Relaxed crystal structures

Pb4Lu2O7 (P-42m), relaxed in r2SCAN:
{"group": "P-42m", "cell": {"a": 5.489, "c": 16.178}, "sites": [["Lu", "4n", 0.2708, 0.2708, 0.2589], ["Pb", "4n", 0.2673, 0.2673, 0.9062], ["Pb", "4n", 0.2337, 0.2337, 0.5997], ["O", "2h", 0.5, 0.5, 0.1661], ["O", "4m", 0, 0.5, 0.1647], ["O", "2g", 0, 0, 0.2962], ["O", "2h", 0.5, 0.5, 0.3391], ["O", "4m", 0, 0.5, 0.3304]]}

Pb4Lu2O7 (P21), relaxed in r2SCAN:
{"group": "P2_1", "cell": {"a": 8.699, "b": 5.498, "c": 10.727, "beta": 108.49}, "sites": [["Pb", "2a", 0.1729, 0, 0.3076], ["Pb", "2a", 0.1754, 0.496, 0.5245], ["Pb", "2a", 0.239, 0.541, 0.0789], ["Pb", "2a", 0.2412, 0.0414, 0.7876], ["Lu", "2a", 0.4996, 0.0377, 0.1123], ["Lu", "2a", 0.4997, 0.4115, 0.3897], ["O", "2a", 0.3263, 0.6986, 0.4234], ["O", "2a", 0.331, 0.198, 0.4868], ["O", "2a", 0.3339, 0.1839, 0.222], ["O", "2a", 0.3349, 0.6838, 0.6918], ["O", "2a", 0.3356, 0.2993, 0.9636], ["O", "2a", 0.336, 0.7985, 0.9521], ["O", "2a", 0.4991, 0.6454, 0.2148]]}

Pb6Lu2O9 (Cccm), relaxed in r2SCAN:
{"group": "Cccm", "cell": {"a": 22.139, "b": 10.288, "c": 5.62}, "sites": [["Lu", "8l", 0.0467, 0.1399, 0], ["Pb", "8l", 0.1928, 0.8864, 0], ["Pb", "8l", 0.3199, 0.1613, 0], ["Pb", "8l", 0.4271, 0.8522, 0], ["O", "4a", 0, 0, 0.25], ["O", "8h", 0, 0.271, 0.25], ["O", "16m", 0.1221, 0.2037, 0.2481], ["O", "8k", 0.25, 0.25, 0.2522]]}

Pb2Lu2O5 (P-4m2), relaxed in r2SCAN:
{"group": "P-4m2", "cell": {"a": 3.818, "c": 10.739}, "sites": [["Lu", "2g", 0, 0.5, 0.1349], ["Pb", "2g", 0, 0.5, 0.644], ["O", "1a", 0, 0, 0], ["O", "2e", 0, 0, 0.2521], ["O", "2f", 0.5, 0.5, 0.2226]]}

Lu2Sn4O7 (P21), relaxed in r2SCAN:
{"group": "P2_1", "cell": {"a": 8.317, "b": 5.372, "c": 10.53, "beta": 108.35}, "sites": [["Sn", "2a", 0.1644, 0.0069, 0.3107], ["Sn", "2a", 0.1664, 0.5, 0.5228], ["Sn", "2a", 0.2336, 0.525, 0.0741], ["Sn", "2a", 0.2353, 0.0255, 0.7946], ["Lu", "2a", 0.4999, 0.0222, 0.117], ["Lu", "2a", 0.5002, 0.4156, 0.3897], ["O", "2a", 0.3145, 0.7101, 0.422], ["O", "2a", 0.3229, 0.2096, 0.486], ["O", "2a", 0.3264, 0.1749, 0.2241], ["O", "2a", 0.3266, 0.6745, 0.6881], ["O", "2a", 0.3264, 0.282, 0.9638], ["O", "2a", 0.3267, 0.7815, 0.9504], ["O", "2a", 0.4979, 0.6236, 0.205]]}

Pb4Lu2O7 (Iba2), relaxed in r2SCAN:
{"group": "Iba2", "cell": {"a": 11.525, "b": 15.501, "c": 5.437}, "sites": [["Lu", "8c", 0.1008, 0.081, 0], ["Pb", "8c", 0.1049, 0.2564, 0.4228], ["Pb", "8c", 0.1591, 0.427, 0.9246], ["O", "4a", 0, 0, 0.2488], ["O", "8c", 0.0369, 0.1759, 0.7218], ["O", "8c", 0.2177, 0.1605, 0.2477], ["O", "8c", 0.2381, 0.0303, 0.7408]]}

Pb4Lu2O7 (Iba2), relaxed in r2SCANh:
{"group": "Iba2", "cell": {"a": 11.569, "b": 15.545, "c": 5.428}, "sites": [["Lu", "8c", 0.101, 0.0802, 0], ["Pb", "8c", 0.1035, 0.2547, 0.4228], ["Pb", "8c", 0.161, 0.4271, 0.9244], ["O", "4a", 0, 0, 0.2488], ["O", "8c", 0.0369, 0.1758, 0.7238], ["O", "8c", 0.2153, 0.1591, 0.2521], ["O", "8c", 0.2374, 0.0297, 0.7395]]}

LuSb3O6 (R-3), relaxed in r2SCANh:
{"group": "R-3", "cell": {"a": 9.856, "c": 11.406}, "sites": [["Lu", "3a", 0, 0, 0], ["Lu", "3b", 0, 0, 0.5], ["Sb", "18f", 0.0116, 0.2515, 0.2519], ["O", "18f", -0.1049, 0.105, 0.88], ["O", "18f", 0.1297, 0.2025, 0.3823]]}

LuCu3O3 (Im-3), relaxed in r2SCANh:
{"group": "Im-3", "cell": {"a": 8.901}, "sites": [["Lu", "8c", 0.25, 0.25, 0.25], ["Cu", "12d", 0.3016, 0, 0], ["Cu", "12e", 0.2192, 0, 0.5], ["O", "24g", 0, 0.2889, 0.208]]}

Pb4Lu2O7 (I4), no spin, relaxed in r2SCAN:
{"group": "I4", "cell": {"a": 13.632, "c": 5.441}, "sites": [["Lu", "8c", 0.0768, 0.5988, 0], ["Pb", "8c", 0.1243, 0.2231, 0.0792], ["Pb", "8c", 0.7038, 0.5463, 0.0775], ["O", "4b", 0, 0.5, 0.2511], ["O", "8c", 0.159, 0.7059, 0.7565], ["O", "8c", 0.0576, 0.3046, 0.7719], ["O", "8c", 0.7996, 0.5056, 0.7735]]}

Pb4Lu2O7 (Aem2), no spin, relaxed in r2SCAN:
{"group": "Aem2", "cell": {"a": 10.733, "b": 16.879, "c": 5.498}, "sites": [["Pb", "8d", 0.3908, 0.0912, 0], ["Pb", "8d", 0.1462, 0.123, 0.5461], ["Lu", "4c", 0.1119, 0.25, 0.0427], ["Lu", "4c", 0.3899, 0.25, 0.4151], ["O", "8d", 0.4695, 0.1663, 0.7008], ["O", "8d", 0.2648, 0.1691, 0.1884], ["O", "8d", 0.0058, 0.1697, 0.304], ["O", "4c", 0.2152, 0.25, 0.6501]]}

Pb4Lu2O7 (Ima2), no spin, relaxed in r2SCAN:
{"group": "Ima2", "cell": {"a": 16.227, "b": 10.711, "c": 5.495}, "sites": [["Pb", "8c", 0.0835, 0.6436, 0], ["Pb", "8c", 0.118, 0.3962, 0.5375], ["Lu", "4b", 0.25, 0.3627, 0.0335], ["Lu", "4b", 0.25, 0.6402, 0.4107], ["O", "8c", 0.1628, 0.7177, 0.6997], ["O", "8c", 0.1657, 0.5161, 0.18], ["O", "8c", 0.1666, 0.256, 0.2946], ["O", "4b", 0.25, 0.4649, 0.6415]]}

Lu2Cu4O5 (P21/m), relaxed in r2SCAN:
{"group": "P2_1/m", "cell": {"a": 6.042, "b": 3.433, "c": 15.11, "beta": 105.37}, "sites": [["Lu", "2e", 0.9727, 0.75, 0.5949], ["Lu", "2e", 0.9581, 0.25, 0.7909], ["Cu", "2e", 0.4791, 0.25, 0.6006], ["Cu", "2e", 0.45, 0.75, 0.7843], ["Cu", "2e", 0.3595, 0.75, 0.9489], ["Cu", "2e", 0.7773, 0.75, 0.9502], ["O", "2e", 0.1681, 0.25, 0.5572], ["O", "2e", 0.7909, 0.25, 0.6389], ["O", "2e", 0.1378, 0.75, 0.7441], ["O", "2e", 0.7632, 0.75, 0.8264], ["O", "2e", 0.1982, 0.25, 0.9262]]}
